Relaxed structures: I41/a BaMoO4(112) on Pnma Sb2S3(101)

2 cells of BaMoO4(112) on 2 of Sb2S3(101), with [11-1] along [010]; the film is strained by +3.1% and +1.4% in the plane and −1.7% along its normal. The learned potential PET-MAD placed the film on the substrate, for up to three pairs of terminations. DFT then relaxed up to 6 Å on each side of the interface, with the rest of the substrate held and the rest of the film rigid, and the same atoms of each slab alone.

The interface (24 Ba, 24 Mo, 96 O, 72 S and 48 Sb atoms), relaxed in r2SCAN+rVV10:
264
Lattice="7.6777 0 0 0 16.0262 0 0 0 60.48" pbc="T T F"
S 2.878 14.323 7.804
S 6.717 14.323 7.804
S 0.963 11.507 9.123
S 4.802 11.507 9.123
Sb 0.959 13.998 9.381
Sb 4.797 13.998 9.381
S 0.954 8.05 9.521
S 4.793 8.05 9.521
Sb 2.872 6.458 9.874
Sb 6.711 6.458 9.874
Sb 2.887 10.725 10.815
Sb 6.726 10.725 10.815
S 0.957 4.126 10.892
S 4.796 4.126 10.892
Sb 2.879 2.115 11.375
Sb 6.718 2.115 11.375
S 2.88 12.975 11.775
S 6.719 12.975 11.775
S 0.958 0.448 12.159
S 4.797 0.448 12.159
S 2.874 6.793 12.335
S 6.713 6.793 12.335
S 0.963 10.221 12.9
S 4.802 10.221 12.9
Sb 0.95 5.087 13.154
Sb 4.789 5.087 13.154
S 2.881 3.066 13.631
S 6.72 3.066 13.631
Sb 0.956 12.537 13.733
Sb 4.795 12.537 13.733
Sb 0.96 0.814 14.67
Sb 4.799 0.814 14.67
S 2.879 15.173 14.809
S 6.718 15.173 14.809
Sb 2.879 9.296 15.129
Sb 6.718 9.296 15.129
S 2.879 11.801 15.455
S 6.718 11.801 15.455
S 2.879 6.206 15.782
S 6.718 6.206 15.782
S 0.96 9.19 16.799
S 4.799 9.19 16.799
S 0.96 3.594 17.126
S 4.799 3.594 17.126
Sb 0.96 6.1 17.452
Sb 4.799 6.1 17.452
S 0.96 0.222 17.772
S 4.799 0.222 17.772
Sb 2.879 14.581 17.911
Sb 6.718 14.581 17.911
Sb 2.879 2.832 18.835
Sb 6.718 2.832 18.835
S 0.96 12.333 18.918
S 4.799 12.333 18.918
Sb 2.879 10.304 19.387
Sb 6.718 10.304 19.387
S 2.879 5.137 19.72
S 6.718 5.137 19.72
S 0.96 8.61 20.183
S 4.799 8.61 20.183
S 2.879 14.956 20.41
S 6.718 14.956 20.41
S 0.96 2.402 20.873
S 4.799 2.402 20.873
Sb 0.96 13.263 21.206
Sb 4.799 13.263 21.206
S 2.879 11.233 21.675
S 6.718 11.233 21.675
Sb 0.96 4.708 21.758
Sb 4.799 4.708 21.758
Sb 0.96 8.985 22.682
Sb 4.799 8.985 22.682
S 2.879 7.317 22.821
S 6.718 7.317 22.821
Sb 2.879 1.44 23.141
Sb 6.718 1.44 23.141
S 2.879 3.946 23.467
S 6.718 3.946 23.467
S 2.879 14.377 23.794
S 6.718 14.377 23.794
S 0.96 1.334 24.811
S 4.799 1.334 24.811
S 0.96 11.765 25.138
S 4.799 11.765 25.138
Sb 0.96 14.271 25.463
Sb 4.799 14.271 25.463
S 0.96 8.393 25.784
S 4.799 8.393 25.784
Sb 2.879 6.726 25.922
Sb 6.718 6.726 25.922
Sb 2.877 11.031 26.814
Sb 6.712 11.015 26.829
S 0.94 4.45 27.027
S 4.792 4.437 27.033
Sb 6.709 2.433 27.527
Sb 2.858 2.394 27.571
S 2.892 13.323 27.659
S 6.721 13.29 27.778
S 0.946 0.73 28.427
S 4.78 0.729 28.408
S 2.869 7.085 28.439
S 6.706 7.127 28.453
S 0.945 10.565 28.801
S 4.822 10.565 28.8
Sb 4.798 5.401 29.301
Sb 0.931 5.474 29.275
S 2.868 3.423 29.804
S 6.696 3.389 29.79
Sb 0.965 12.832 29.828
Sb 4.801 12.822 29.838
Sb 2.865 9.283 30.551
Sb 0.918 1.167 30.915
Sb 4.808 1.195 30.875
Sb 6.701 9.284 31.112
S 6.677 15.536 31.171
S 2.869 15.551 31.242
S 2.876 11.798 31.398
S 6.75 12.158 31.403
S 1.025 7.838 31.722
S 4.703 7.838 31.796
O 6.669 2.292 32.882
O 6.68 9.851 33.073
O 2.47 2.376 33.538
O 4.53 4.365 33.879
O 2.424 10.299 33.987
O 4.625 12.215 34.102
O 1.791 5.145 34.3
O 1.871 13.206 34.418
Mo 6.785 1.725 34.516
Mo 2.968 3.798 34.453
Ba 2.88 7.75 34.546
Ba 6.829 13.667 34.499
O 0.212 0.317 34.563
Ba 6.798 5.592 34.556
Ba 2.838 15.837 34.558
Mo 3.003 11.823 34.655
Mo 6.829 9.6 34.827
O 0.238 8.219 34.988
O 5.182 1.166 35.062
O 5.23 9.121 35.385
O 7.306 3.134 35.486
O 7.358 11.143 35.517
O 4.56 6.235 36.108
O 4.539 14.335 36.106
O 3.048 3.317 36.169
O 3.087 11.515 36.409
O 0.212 14.415 36.938
O 0.189 6.322 37.012
O 2.361 0.298 37.148
O 2.372 8.228 37.167
O 7.349 1.17 37.683
O 7.355 9.178 37.662
Ba 4.64 1.811 37.781
Ba 0.821 3.771 37.813
Mo 4.639 5.797 37.824
Mo 0.782 7.791 37.819
Mo 4.605 13.838 37.809
Mo 0.794 15.836 37.827
Ba 4.581 9.834 37.896
Ba 0.796 11.848 37.852
O 5.7 12.451 37.948
O 5.73 4.406 37.955
O 3.049 5.347 38.47
O 3.013 13.451 38.497
O 5.225 7.222 38.708
O 5.225 15.236 38.708
O 2.356 2.25 39.388
O 2.356 10.264 39.388
O 0.921 7.42 39.549
O 0.921 15.433 39.549
O 5.724 2.454 40.23
O 5.724 10.467 40.23
O 0.26 4.281 40.451
O 0.26 12.294 40.451
O 5.219 5.214 40.985
O 5.219 13.227 40.985
Mo 2.45 1.815 41.108
Mo 6.344 3.852 41.122
Ba 2.478 5.837 41.126
Ba 6.316 7.844 41.105
Mo 2.45 9.828 41.108
Mo 6.344 11.866 41.122
Ba 2.478 13.85 41.126
Ba 6.316 15.857 41.105
O 3.58 0.458 41.252
O 3.58 8.471 41.252
O 0.858 1.385 41.779
O 0.858 9.398 41.779
O 3.063 3.216 42
O 3.063 11.229 42
O 0.195 6.257 42.681
O 0.195 14.27 42.681
O 6.437 3.413 42.841
O 6.437 11.426 42.841
O 3.563 6.461 43.523
O 3.563 14.474 43.523
O 5.776 0.274 43.743
O 5.776 8.287 43.743
O 3.058 1.208 44.277
O 3.058 9.221 44.277
Ba 0.317 1.831 44.418
Ba 4.155 3.838 44.397
Mo 0.289 5.821 44.4
Mo 4.183 7.859 44.414
Ba 0.317 9.844 44.418
Ba 4.155 11.851 44.397
Mo 0.289 13.834 44.4
Mo 4.183 15.872 44.414
O 1.419 4.464 44.544
O 1.419 12.478 44.544
O 6.374 5.392 45.071
O 6.374 13.405 45.071
O 0.902 7.222 45.292
O 0.902 15.236 45.292
O 5.711 2.25 45.973
O 5.711 10.264 45.973
O 4.276 7.42 46.134
O 4.276 15.433 46.134
O 1.401 2.454 46.815
O 1.401 10.467 46.815
O 3.615 4.281 47.035
O 3.615 12.294 47.035
Mo 5.845 1.836 47.688
Mo 2.038 3.837 47.725
O 0.934 5.23 47.678
Ba 5.839 5.89 47.71
Ba 2.02 7.835 47.727
Mo 5.845 9.849 47.688
Mo 2.038 11.85 47.725
O 0.934 13.243 47.678
Ba 5.839 13.903 47.71
Ba 2.02 15.848 47.727
O 6.969 0.478 47.807
O 6.969 8.492 47.807
O 4.291 1.337 48.396
O 4.291 9.35 48.396
O 6.419 3.276 48.551
O 6.419 11.289 48.551
O 3.589 6.191 49.345
O 3.589 14.204 49.345
O 2.152 3.306 49.408
O 2.152 11.319 49.408
O 6.951 6.563 50.147
O 6.951 14.576 50.147
O 1.463 0.5 50.381
O 1.463 8.513 50.381
Ba 7.503 4.033 50.876
Ba 7.503 12.046 50.876
O 6.479 1.418 51.044
Ba 3.823 1.749 50.982
O 6.479 9.431 51.044
Ba 3.823 9.762 50.982
Mo 3.653 5.751 51.081
Mo 7.566 7.983 51.068
Mo 3.653 13.764 51.081
Mo 7.566 15.996 51.068
O 4.819 4.391 51.297
O 4.819 12.404 51.297
O 2.087 5.175 51.641
O 2.087 13.188 51.641
O 4.113 7.214 51.929
O 4.113 15.227 51.929
O 0.136 7.502 52.681
O 0.136 15.515 52.681

The strained slab of I41/a BaMoO4(112) alone (24 Ba, 24 Mo and 96 O atoms), relaxed in r2SCAN+rVV10:
144
Lattice="7.6777 0 0 0 16.0262 0 0 0 33.6" pbc="T T F"
O 6.52 2.131 6.943
O 6.52 10.142 6.943
O 2.454 2.498 7.735
O 2.454 10.511 7.734
O 4.52 4.485 7.973
O 4.521 12.498 7.973
O 1.796 5.307 8.372
O 1.796 13.32 8.372
O 0.145 0.25 8.635
Mo 6.736 1.692 8.575
Mo 2.96 3.948 8.576
Ba 2.787 7.959 8.599
O 0.145 8.263 8.636
Mo 6.735 9.704 8.575
Mo 2.96 11.961 8.576
Ba 2.787 15.972 8.599
Ba 6.783 5.635 8.711
Ba 6.783 13.648 8.711
O 5.141 1.182 9.224
O 5.141 9.196 9.225
O 7.332 3.135 9.471
O 7.332 11.148 9.47
O 4.456 6.376 10.159
O 4.456 14.39 10.159
O 3.055 3.508 10.306
O 3.055 11.521 10.306
O 0.197 6.402 11.027
O 0.197 14.415 11.027
O 2.332 0.337 11.171
O 2.332 8.35 11.171
O 7.326 1.192 11.741
O 7.326 9.206 11.741
Ba 4.612 1.862 11.833
Mo 4.583 5.86 11.849
Ba 4.612 9.876 11.833
Mo 4.583 13.873 11.849
Ba 0.79 3.8 11.853
O 5.696 4.477 11.906
Mo 0.774 7.851 11.873
Ba 0.79 11.813 11.853
O 5.696 12.49 11.905
Mo 0.774 15.864 11.873
O 3.008 5.423 12.543
O 3.008 13.436 12.543
O 5.218 7.25 12.748
O 5.218 15.264 12.748
O 2.349 2.278 13.428
O 2.349 10.291 13.428
O 0.914 7.448 13.589
O 0.914 15.461 13.589
O 5.717 2.482 14.271
O 5.717 10.495 14.271
O 0.253 4.309 14.491
O 0.253 12.322 14.491
O 5.212 5.242 15.025
O 5.212 13.255 15.025
Mo 2.443 1.843 15.148
Ba 6.309 7.872 15.145
Mo 2.443 9.856 15.148
Ba 6.309 15.885 15.145
Mo 6.338 3.88 15.162
Ba 2.471 5.865 15.166
Mo 6.338 11.893 15.162
Ba 2.471 13.878 15.166
O 3.573 0.486 15.292
O 3.573 8.499 15.292
O 0.851 1.413 15.819
O 0.851 9.426 15.819
O 3.057 3.244 16.04
O 3.057 11.257 16.04
O 0.188 6.285 16.721
O 0.188 14.298 16.721
O 6.43 3.441 16.881
O 6.43 11.454 16.881
O 3.556 6.489 17.563
O 3.556 14.502 17.563
O 5.769 0.302 17.783
O 5.769 8.315 17.783
O 3.051 1.236 18.317
O 3.051 9.249 18.317
Ba 4.148 3.866 18.437
Mo 0.282 5.849 18.441
Ba 4.148 11.879 18.437
Mo 0.282 13.862 18.441
Ba 0.31 1.859 18.458
Mo 4.176 7.887 18.454
Ba 0.31 9.872 18.458
Mo 4.176 15.9 18.454
O 1.412 4.492 18.584
O 1.412 12.505 18.584
O 6.367 5.42 19.111
O 6.367 13.433 19.111
O 0.895 7.25 19.332
O 0.895 15.264 19.332
O 5.704 2.278 20.013
O 5.704 10.291 20.013
O 4.269 7.448 20.174
O 4.269 15.461 20.174
O 1.394 2.482 20.855
O 1.394 10.495 20.855
O 3.608 4.309 21.075
O 3.608 12.322 21.075
Mo 5.838 1.864 21.728
O 0.927 5.258 21.718
Mo 5.838 9.877 21.728
O 0.927 13.271 21.718
O 6.962 0.506 21.847
Mo 2.031 3.865 21.765
Ba 5.832 5.918 21.75
Ba 2.013 7.863 21.767
O 6.962 8.52 21.847
Mo 2.031 11.878 21.765
Ba 5.832 13.931 21.75
Ba 2.013 15.876 21.767
O 4.284 1.365 22.436
O 4.284 9.378 22.436
O 6.412 3.304 22.591
O 6.412 11.317 22.591
O 2.145 3.334 23.448
O 3.582 6.219 23.385
O 2.145 11.348 23.448
O 3.582 14.232 23.385
O 6.945 6.591 24.187
O 6.945 14.604 24.187
O 1.456 0.528 24.421
O 1.456 8.541 24.421
Ba 7.497 4.061 24.916
Ba 7.497 12.074 24.916
Ba 3.816 1.777 25.022
Ba 3.816 9.79 25.022
O 6.473 1.446 25.084
Mo 3.646 5.779 25.121
Mo 7.56 8.011 25.108
O 6.473 9.459 25.084
Mo 3.646 13.792 25.121
Mo 7.56 16.024 25.108
O 4.812 4.419 25.337
O 4.812 12.432 25.337
O 2.08 5.203 25.681
O 2.08 13.216 25.681
O 4.106 7.242 25.969
O 4.106 15.255 25.969
O 0.129 7.529 26.721
O 0.129 15.543 26.721
